Relaxed structures from a DFT study of these cases:
- a full inhibitor layer of aniline (bound by aniline → C6H6N* + ½ H2) on bare Cu(111)
- an inhibitor layer of aniline (bound by aniline → C6H6N* + ½ H2) on bare Cu(111)

They can include metastable forms and reference structures, such as a clean host or a free molecule. Learned potentials proposed many of the starting structures, and made any amorphous part.

A slab (C42Cu108H42N7), relaxed in r2SCAN+rVV10 with the first 54 atoms held:
199
Lattice="13.0813 0 0 -6.5407 11.3288 0 0 0 25" pbc="T T F"
Cu 2.907 0 6
Cu 7.267 0 6
Cu 11.628 0 6
Cu 0.727 1.259 6
Cu 5.087 1.259 6
Cu 9.448 1.259 6
Cu -1.454 2.518 6
Cu 2.907 2.518 6
Cu 7.267 2.518 6
Cu 0.727 3.776 6
Cu 5.087 3.776 6
Cu 9.448 3.776 6
Cu -1.454 5.035 6
Cu 2.907 5.035 6
Cu 7.267 5.035 6
Cu -3.634 6.294 6
Cu 0.727 6.294 6
Cu 5.087 6.294 6
Cu -1.454 7.553 6
Cu 2.907 7.553 6
Cu 7.267 7.553 6
Cu -3.634 8.811 6
Cu 0.727 8.811 6
Cu 5.087 8.811 6
Cu -5.814 10.07 6
Cu -1.453 10.07 6
Cu 2.907 10.07 6
Cu 1.454 0 8.056
Cu 5.814 0 8.056
Cu 10.174 0 8.056
Cu -0.727 1.259 8.056
Cu 3.634 1.259 8.056
Cu 7.994 1.259 8.056
Cu 1.454 2.518 8.056
Cu 5.814 2.518 8.056
Cu 10.174 2.518 8.056
Cu -0.727 3.776 8.056
Cu 3.634 3.776 8.056
Cu 7.994 3.776 8.056
Cu -2.907 5.035 8.056
Cu 1.454 5.035 8.056
Cu 5.814 5.035 8.056
Cu -0.727 6.294 8.056
Cu 3.634 6.294 8.056
Cu 7.994 6.294 8.056
Cu -2.907 7.553 8.056
Cu 1.454 7.553 8.056
Cu 5.814 7.553 8.056
Cu -5.087 8.811 8.056
Cu -0.727 8.811 8.056
Cu 3.634 8.811 8.056
Cu -2.907 10.07 8.056
Cu 1.454 10.07 8.056
Cu 5.814 10.07 8.056
Cu 8.687 0 10.068
Cu 6.534 1.21 10.095
Cu 10.893 1.233 10.074
Cu 2.175 1.279 10.136
Cu -0.001 2.476 10.112
Cu 4.347 2.5 10.086
Cu 8.714 2.515 10.066
Cu 6.49 3.748 10.093
Cu 2.175 3.779 10.113
Cu 10.906 3.754 10.073
Cu 4.32 5.002 10.135
Cu 8.731 5.029 10.092
Cu 0.005 5.057 10.094
Cu -2.217 6.28 10.108
Cu 2.188 6.317 10.132
Cu 6.552 6.281 10.087
Cu 4.362 7.539 10.083
Cu -2.186 8.789 10.078
Cu 2.176 8.802 10.095
Cu -0.031 10.048 10.141
Cu 4.388 10.034 10.079
Cu -4.354 10.056 10.113
Cu -6.523 11.32 10.099
Cu -2.224 11.302 10.127
Cu -4.358 7.553 10.162
Cu 0.029 7.552 10.15
Cu 6.536 8.746 10.165
Cu 7.258 4.941 12.034
Cu 2.933 10.162 11.997
Cu 11.624 0.005 12.092
Cu 5.1 1.214 12.061
Cu 9.452 1.27 12.093
Cu 7.285 2.462 12.061
Cu 11.601 2.491 12.123
Cu 0.672 3.739 12.061
Cu 9.461 3.729 12.108
Cu -1.48 4.988 12.087
Cu 5.11 6.238 12.052
Cu -1.432 7.489 12.062
Cu 7.249 10.013 12.072
Cu 2.817 0.084 12.188
Cu 2.959 2.601 12.166
Cu 5.115 3.737 12.244
Cu 2.816 5.128 12.185
Cu 9.451 6.241 12.249
Cu 3.009 7.635 12.151
Cu -3.603 8.81 12.182
Cu 0.795 8.815 12.213
Cu 5.143 8.801 12.245
Cu -1.517 10.027 12.155
Cu 0.711 11.322 12.234
Cu 0.669 1.246 12.277
Cu 0.695 6.294 12.256
Cu 7.279 7.434 12.295
N 3.96 3.312 13.83
N 3.934 8.427 13.805
N -2.59 9.489 13.815
N 0.694 10.13 13.817
N 1.825 0.774 13.857
H 7.442 4.234 13.865
N 1.825 5.88 13.861
N 8.39 6.801 13.891
H 0.328 3.629 14.112
H 3.469 4.164 14.1
H 2.331 6.72 14.137
H -1.552 6.975 14.052
H 3.45 9.29 14.056
H 7.272 9.62 14.069
H -0.214 9.75 14.087
H -3.02 10.362 14.118
H 5.39 1.007 14.171
H 2.262 1.644 14.156
H 5.192 6.037 14.241
H 8.928 0.834 14.337
H -4.329 7.674 14.269
C 7.842 4.588 14.823
C 1.469 0.088 15.03
C 4.362 2.709 15.033
C 1.375 5.282 15.044
C 8.288 5.906 14.966
C -1.679 7.522 14.992
C 4.37 7.883 15.026
C -2.225 8.811 14.992
C -5.61 10.128 15.019
C 1.359 10.399 15.029
C 5.091 1.518 15.091
C 0.616 4.107 15.055
C 4.99 6.635 15.135
C 8.735 0.182 15.19
H 7.466 2.686 15.722
C 7.83 3.693 15.881
H 0.465 8.727 16.045
H -1.003 5.856 16.138
H 6.824 8.434 16.141
H 3.766 9.618 16.125
H -0.406 2.629 16.211
C 4.014 3.316 16.25
C 0.185 3.537 16.244
H 3.44 4.232 16.233
C -1.363 6.874 16.174
C 4.171 8.62 16.202
C -2.436 9.423 16.237
C 7.205 9.444 16.193
C 1.084 9.609 16.158
H 6.043 0.064 16.333
C 1.703 0.681 16.282
C 5.473 0.979 16.311
H 2.136 1.672 16.325
C 1.692 5.865 16.285
C 8.666 6.308 16.256
H 2.275 6.78 16.309
H -2.882 10.408 16.272
C 9.224 0.529 16.444
H 5.86 5.182 16.434
C 5.367 6.14 16.375
H -4.094 7.329 16.418
H 9.839 1.417 16.54
C 8.244 4.1 17.144
C 8.647 5.42 17.32
C -1.542 7.508 17.399
C 4.514 8.107 17.44
C -2.085 8.787 17.419
C -5.649 10.047 17.426
C 1.55 9.977 17.409
C 1.405 0.009 17.458
C 5.134 1.599 17.508
C 4.399 2.777 17.465
C 0.52 4.114 17.465
C 1.278 5.281 17.471
C 5.112 6.857 17.539
C 2.346 11.109 17.566
H 8.228 3.403 17.974
H 8.962 5.771 18.297
H -1.287 6.994 18.318
H 4.339 8.71 18.325
H 1.296 9.362 18.265
H 7.215 9.509 18.341
H 1.598 0.501 18.405
H 4.118 3.289 18.38
H 0.192 3.661 18.393
H 1.547 5.754 18.41
H -2.258 9.299 18.359
H 9.251 0.068 18.545
H 5.447 1.166 18.45
H 5.409 6.452 18.499
